Relaxed crystal structures

MgHgZn2S4 (I-4), relaxed in r2SCANh:
{"group": "I-4", "cell": {"a": 5.611, "c": 11.037}, "sites": [["Zn", "2a", 0, 0, 0], ["Hg", "2b", 0, 0, 0.5], ["Zn", "2c", 0, 0.5, 0.25], ["Mg", "2d", 0, 0.5, 0.75], ["S", "8g", 0.2256, 0.2411, 0.129]]}

MgCdZn2S4 (I-42m), relaxed in r2SCANh:
{"group": "I-42m", "cell": {"a": 5.549, "c": 11.256}, "sites": [["Mg", "2a", 0, 0, 0], ["Cd", "2b", 0, 0, 0.5], ["Zn", "4d", 0, 0.5, 0.25], ["S", "8i", 0.2426, 0.2426, 0.1344]]}

ZnAlAsS (Pca21), relaxed in r2SCANh:
{"group": "Pca2_1", "cell": {"a": 6.767, "b": 7.774, "c": 6.431}, "sites": [["Al", "4a", 0.0755, 0.1299, 0], ["Zn", "4a", 0.0875, 0.6276, 0.0226], ["As", "4a", 0.086, 0.1297, 0.3772], ["S", "4a", 0.0816, 0.6204, 0.3946]]}

ZnAlAsS (P3m1), relaxed in r2SCANh:
{"group": "P3m1", "cell": {"a": 3.924, "c": 6.378}, "sites": [["Zn", "1a", 0, 0, 0], ["As", "1a", 0, 0, 0.3796], ["Al", "1b", "1/3", "2/3", 0.5083], ["S", "1b", "1/3", "2/3", 0.8703]]}

MgCdZn2S4 (Pc), relaxed in r2SCANh:
{"group": "Pn", "cell": {"a": 7.913, "b": 6.813, "c": 6.43, "beta": 89.95}, "sites": [["Mg", "2a", 0.125, 0.837, 0], ["Cd", "2a", 0.3777, 0.3368, 0.0015], ["Zn", "2a", 0.6274, 0.8307, 0.0015], ["Zn", "2a", 0.8758, 0.3277, 0.0021], ["S", "2a", 0.1399, 0.8446, 0.3805], ["S", "2a", 0.3696, 0.3426, 0.3972], ["S", "2a", 0.6136, 0.8289, 0.3655], ["S", "2a", 0.8832, 0.3143, 0.3661]]}
